Relaxed structures from a DFT study of N on O's site in amorphous Ga-Zn oxide (Ga:Zn = 5:1)

They can include metastable forms and reference structures, such as a clean host or a free molecule. Learned potentials proposed many of the starting structures, and made any amorphous part.

A periodic cell (Ga60NO101Zn12, charge -1), relaxed in HSE06:
174
Lattice="12.8622 0 0 0 12.8622 0 0 0 12.8622" pbc="T T T"
Ga 4.474 1.486 0.102
O 12.237 6.556 0.088
O 9.579 8.297 0.095
O 10.643 1.152 0.188
O 2.757 1.959 0.327
O 2.078 5.738 0.409
O 7.875 1.197 0.536
O 7.991 5.58 0.527
O 6.678 8.296 0.464
Ga 2.535 9.888 0.496
O 4.936 5.939 0.637
O 1.075 8.747 0.776
Ga 8.191 7.318 0.915
O 3.837 8.676 1.028
Ga 9.84 9.96 0.964
O 5.721 11.019 1.037
O 0.445 0.364 1.073
O 2.819 11.516 1.29
O 10.486 4.709 1.39
O 0.335 3.955 1.539
Ga 3.476 5.506 1.605
Ga 11.591 0.698 1.682
Ga 12.166 5.499 1.67
Ga 6.653 9.646 1.799
O 4.783 0.981 1.911
O 8.328 10.454 1.88
Ga 7.438 1.775 2.21
Zn 12.736 8.544 2.268
O 10.954 9.36 2.298
Zn 4.539 11.94 2.276
O 3.294 3.812 2.429
O 10.772 12.135 2.419
Ga 1.613 12.491 2.361
O 6.176 3.103 2.555
Ga 1.506 3.234 2.712
O 8.439 7.767 2.661
Ga 10.307 3.475 2.763
Ga 4.507 2.483 2.926
O 8.548 3.131 2.949
O 0.565 11.039 2.858
O 11.373 1.995 3.013
O 12.665 6.686 2.96
Zn 4.032 8.28 2.986
O 3.181 6.512 3.104
Zn 8.98 11.849 3.129
O 1.76 1.504 3.215
O 5.903 8.765 3.221
O 7.63 0.334 3.342
O 5.959 5.859 3.374
Ga 7.193 4.366 3.599
Ga 11.689 10.913 3.575
Ga 9.586 8.767 3.819
Ga 7.018 7.371 4.019
O 2.561 12.103 4.034
O 5.307 11.677 4.101
O 12.784 9.204 4.244
O 3.191 9.544 4.194
O 1.162 4.285 4.252
O 10.851 4.434 4.251
Ga 1.517 10.276 4.35
O 9.993 10.544 4.34
O 8.198 5.695 4.43
Ga 2.213 5.807 4.485
Ga 2.693 0.903 4.738
O 4.213 1.942 4.717
O 10.603 7.475 4.712
Ga 6.719 12.562 4.813
Zn 11.317 1.28 4.895
Ga 12.478 7.422 4.853
O 8.11 8.551 5.019
O 12.136 12.333 4.989
O 6.097 3.936 5.125
Ga 5.183 5.525 5.058
Ga 9.859 5.83 5.051
Ga 12.424 4.228 5.218
O 1.472 7.26 5.234
Ga 4.38 10.533 5.195
O 9.658 0.667 5.65
O 3.488 5.196 5.705
O 5.749 7.085 5.734
O 7.789 11.419 5.769
O 12.321 5.825 6.027
Zn 9.863 11.635 6.028
O 6.552 1.01 6.128
Ga 5.489 2.537 6.081
O 12.397 2.624 6.069
Ga 7.333 9.693 6.185
O 1.272 10.649 6.215
O 1.709 0.926 6.271
O 5.522 9.577 6.295
Ga 0.511 12.357 6.327
O 3.801 11.494 6.705
Ga 8.357 1.292 6.757
O 8.093 3.064 6.847
O 9.941 5.592 6.898
O 12.501 8.075 7.048
O 3.075 8.63 6.993
Ga 1.486 7.673 7.056
Ga 4.808 7.914 7.105
Ga 0.973 2.355 7.235
O 10.62 10.313 7.177
O 4.721 3.272 7.575
Ga 3.355 4.908 7.589
Ga 11.413 6.625 7.6
Zn 12.462 10.068 7.633
Ga 9.111 4.196 7.724
Ga 2.562 10.3 7.669
O 2.03 3.654 7.935
O 7.857 9.139 7.873
O 12.797 12.102 8.008
O 1.973 6.291 8.121
O 4.658 6.163 8.169
Ga 4.929 11.734 8.183
Ga 9.601 9.421 8.337
O 8.847 0.479 8.355
O 10.093 7.667 8.72
O 1.173 9.466 8.717
O 4.552 0.514 8.788
O 6.567 11.22 8.76
O 0.647 1.717 8.905
O 10.224 3.236 8.86
O 5.109 8.57 8.876
O 8.168 5.225 8.981
Ga 4.782 2.288 9.144
O 12.144 5.786 9.088
O 3.57 10.822 9.192
Ga 6.687 9.44 9.408
Ga 9.853 1.536 9.455
Ga 0.122 0.001 9.693
Ga 1.036 6.095 9.666
Ga 8.762 6.841 9.711
Zn 8.056 12.082 9.687
Ga 5.344 6.84 9.82
O 9.441 10.499 9.839
O 6.491 2.523 9.852
Ga 1.62 2.902 10.006
Ga 7.045 4.253 10.043
Zn 11.107 4.563 10.046
O 7.226 7.727 10.114
O 11.335 0.824 10.306
O 3.362 2.33 10.286
Zn 3.419 0.175 10.374
Ga 0.743 9.488 10.543
Ga 3.975 9.474 10.462
O 12.542 11.111 10.473
O 1.556 4.673 10.609
O 5.793 5.325 10.754
O 1.11 7.546 10.842
O 1.604 12.828 10.925
O 8.793 1.236 10.962
O 5.639 10.073 11.033
Ga 10.875 10.577 10.976
O 9.852 6.186 11.167
O 4.295 7.7 11.15
O 11.713 8.911 11.203
O 2.407 9.862 11.485
O 8.009 3.816 11.604
O 7.675 11.943 11.638
Ga 7.281 2.087 11.728
Ga 11.581 2.082 11.737
N 0.511 2.487 11.652
O 10.759 3.725 11.682
O 4.788 0.043 11.84
Ga 10.936 7.477 11.983
Ga 5.983 11.511 12.145
Ga 1.391 1.041 12.43
Ga 9.11 0.061 12.451
Zn 1.254 4.053 12.546
Ga 9.414 4.708 12.528
O 5.747 2.751 12.566
Ga 1.16 7.185 12.648
O 10.191 11.274 12.561
Zn 6.203 4.709 12.709
Ga 4.989 7.674 12.858
